Relaxed point defects in AgCuHgSnTe4 (I-4)

Each is one defect in a periodic cell, named by the atoms that it adds and removes. Nearby atoms may have rearranged, and its site needn't be the most stable one. Unless it was free, the lattice is the bulk crystal's, which may come from another functional.

One interstitial Li atom (Ag12Cu12Hg12LiSn12Te48, charge +1), relaxed in r2SCAN:
97
Lattice="-9.6116 -9.6116 -6.245 9.6116 -9.6116 -6.245 6.4078 -6.4078 12.49" pbc="T T T"
Te 1.712 -17.565 -11.075
Hg 0.015 -16.024 -9.368
Te -4.877 -14.291 -7.676
Te 1.542 -14.306 -7.65
Te 1.556 -20.708 -7.649
Cu -0.01 -12.811 -6.257
Cu 6.415 -12.814 -6.255
Ag 3.193 -16.026 -6.227
Cu -6.405 -12.808 -6.245
Ag -3.21 -9.606 -6.241
Te -1.536 -14.332 -4.86
Te 4.942 -20.783 -4.845
Te 1.464 -17.679 -4.759
Te 4.948 -14.374 -4.774
Te -4.928 -11.257 -4.829
Te 1.472 -11.259 -4.847
Te 7.899 -11.29 -4.818
Te 4.926 -7.96 -4.823
Te -1.497 -7.949 -4.826
Li 3.202 -16.026 -3.219
Hg 3.221 -19.378 -3.1
Sn -0.147 -16.014 -3.114
Sn 6.552 -16.031 -3.109
Hg -3.247 -12.808 -3.119
Hg 9.649 -12.804 -3.127
Hg 3.205 -12.682 -3.123
Sn -6.412 -9.604 -3.116
Sn -0.004 -9.597 -3.118
Sn 6.425 -9.611 -3.12
Hg -3.206 -6.413 -3.114
Hg 3.206 -6.408 -3.128
Te 1.612 -14.526 -1.451
Te 4.753 -23.922 -1.404
Te 4.795 -17.515 -1.44
Te 8.123 -14.51 -1.377
Te -1.668 -11.103 -1.432
Te 4.775 -11.093 -1.387
Te -4.75 -8.124 -1.403
Te 1.672 -8.126 -1.421
Te 8.068 -8.11 -1.411
Te -1.658 -4.706 -1.411
Cu 3.203 -16.015 -0.047
Cu 9.64 -16.03 0.025
Ag -0.034 -12.782 0.046
Ag 6.425 -12.818 0.027
Ag 12.811 -12.828 0.008
Cu -3.194 -9.613 -0.007
Cu 3.209 -9.606 0.002
Cu 9.611 -9.614 -0.012
Ag 0.024 -6.401 -0.003
Ag 6.375 -6.407 -0.019
Ag 0.005 -0.016 0.01
Ag 6.439 -19.266 0.054
Te 4.69 -20.896 1.428
Te 1.73 -17.557 1.4
Te 8.133 -17.561 1.429
Te -1.717 -14.495 1.419
Te 4.689 -14.482 1.401
Te 11.117 -14.484 1.442
Te 1.731 -11.156 1.411
Te 8.138 -11.141 1.432
Te -1.666 -8.1 1.395
Te 4.69 -8.066 1.42
Te 1.725 -4.74 1.415
Sn 3.206 -19.22 3.118
Sn 9.617 -19.237 3.128
Hg 0.014 -16.03 3.122
Hg 6.401 -16.023 3.115
Hg 12.825 -16.036 3.146
Sn -3.193 -12.835 3.134
Sn 3.199 -12.831 3.119
Sn 9.604 -12.833 3.129
Hg 0.035 -9.638 3.139
Hg 6.367 -9.64 3.121
Sn 3.198 -6.412 3.128
Te 4.856 -17.726 4.827
Te 11.261 -17.743 4.839
Te 1.537 -14.307 4.828
Te 7.938 -14.309 4.833
Te -1.534 -11.334 4.827
Te 4.851 -11.348 4.832
Te 1.548 -7.907 4.838
Te 4.858 -4.928 4.834
Te 11.245 -11.345 4.866
Te 7.901 -7.93 4.862
Ag 9.613 -16.011 6.244
Cu 0.003 -12.822 6.251
Cu 6.402 -12.822 6.251
Cu 12.821 -12.828 6.254
Ag 3.203 -9.627 6.254
Ag 9.598 -9.61 6.28
Cu 6.384 -6.414 6.265
Te 1.49 -11.285 7.667
Te 7.881 -11.277 7.671
Te 4.903 -7.96 7.672
Sn 6.402 -9.61 9.377
Te 8.073 -8.125 11.068
